Relaxed structures: LaInO3/SrZrO3 on BaSn0.5Ti0.5O3(001)

Each layer is strained to the substrate's lattice, and an alloy is one ordered cell. In a superlattice, the layers' middles were held while the interfaces relaxed.

A superlattice of the two layers (In11La11O72Sr13Zr13), relaxed in r2SCAN:
120
Lattice="5.745 0 0 0 5.745 0 0 0 50.0276" pbc="T T T"
In 0.016 0 -0.001
O 4.038 1.229 0.504
O 4.537 4.044 0.495
O 0.605 0.21 2.125
La 5.685 2.612 2.09
O 2.298 3.066 2.076
La 2.934 5.511 2.098
O 4.019 1.161 3.69
O 4.596 4.029 3.678
In 5.737 0.005 4.206
In 2.883 2.883 4.206
O 1.146 1.737 4.702
O 1.733 4.605 4.7
La 2.792 0.267 6.303
O 3.505 2.649 6.305
La 0.082 3.137 6.304
O 5.114 5.521 6.302
O 1.146 1.723 7.893
O 1.727 4.596 7.893
In 0 0 8.404
In 2.873 2.873 8.404
O 4.018 1.149 8.915
O 4.599 4.022 8.915
O 0.63 0.225 10.506
La 5.666 2.608 10.506
O 2.242 3.097 10.506
La 2.951 5.481 10.506
O 4.018 1.149 12.096
O 4.599 4.022 12.096
In 0 0 12.607
In 2.873 2.873 12.607
O 1.146 1.723 13.118
O 1.727 4.596 13.118
La 2.794 0.264 14.708
O 3.503 2.648 14.708
La 0.079 3.137 14.708
O 5.115 5.52 14.708
O 1.146 1.72 16.289
O 1.723 4.594 16.292
In 5.74 0.001 16.808
In 2.872 2.871 16.808
O 4.012 1.144 17.327
O 4.597 4.022 17.336
O 0.62 0.225 18.903
La 5.666 2.611 18.93
O 2.245 3.092 18.896
La 2.939 5.478 18.919
O 4.004 1.141 20.524
O 4.587 4.007 20.561
In 2.846 2.857 21.007
In 0.001 5.744 21.005
O 1.092 1.75 21.462
O 1.654 4.53 21.486
Sr 2.805 0.222 23.043
La 0.064 3.137 23.025
O 3.43 2.758 23.157
O 5.257 5.58 23.163
O 1.167 1.726 24.784
O 1.64 4.538 24.817
Zr 5.719 0.034 25.174
Zr 2.89 2.894 25.175
O 4.542 4.091 25.531
O 4.064 1.219 25.554
O 0.428 0.126 27.248
O 2.452 2.986 27.248
Sr 5.71 2.716 27.265
Sr 2.906 5.577 27.275
O 4.076 1.214 29.012
O 4.54 4.09 29.006
Zr 0.004 0.012 29.32
Zr 2.869 2.881 29.321
O 1.197 1.688 29.636
O 1.676 4.56 29.63
Sr 2.844 0.175 31.398
O 3.275 2.781 31.391
Sr 0.03 3.049 31.399
O 5.344 5.651 31.39
O 1.196 1.677 33.157
O 1.677 4.55 33.157
Zr 0 0 33.464
Zr 2.873 2.873 33.464
O 4.068 1.195 33.772
O 4.549 4.068 33.772
O 0.402 0.098 35.535
Sr 5.715 2.702 35.535
O 2.471 2.971 35.535
Sr 2.902 5.575 35.535
O 4.068 1.195 37.297
O 4.549 4.068 37.297
Zr 0 0 37.605
Zr 2.873 2.873 37.605
O 1.196 1.677 37.913
O 1.677 4.55 37.913
Sr 2.843 0.17 39.675
O 3.274 2.774 39.675
Sr 0.03 3.043 39.675
O 5.343 5.647 39.675
O 1.198 1.677 41.434
O 1.676 4.549 41.436
Zr 2.872 2.873 41.746
Zr 0.002 0.001 41.753
O 4.07 1.199 42.054
O 4.547 4.07 42.055
O 0.407 0.105 43.817
Sr 5.712 2.703 43.817
O 2.465 2.972 43.818
Sr 2.903 5.577 43.816
O 4.075 1.212 45.562
O 4.541 4.078 45.562
Zr 5.739 0.009 45.905
Zr 2.877 2.879 45.877
O 1.207 1.68 46.21
O 1.676 4.547 46.199
Sr 2.836 0.183 47.938
Sr 0.039 3.078 47.949
O 5.304 5.627 47.928
O 3.304 2.762 47.975
O 1.153 1.784 49.749
O 1.791 4.615 49.736
Zr 2.84 2.882 50.008
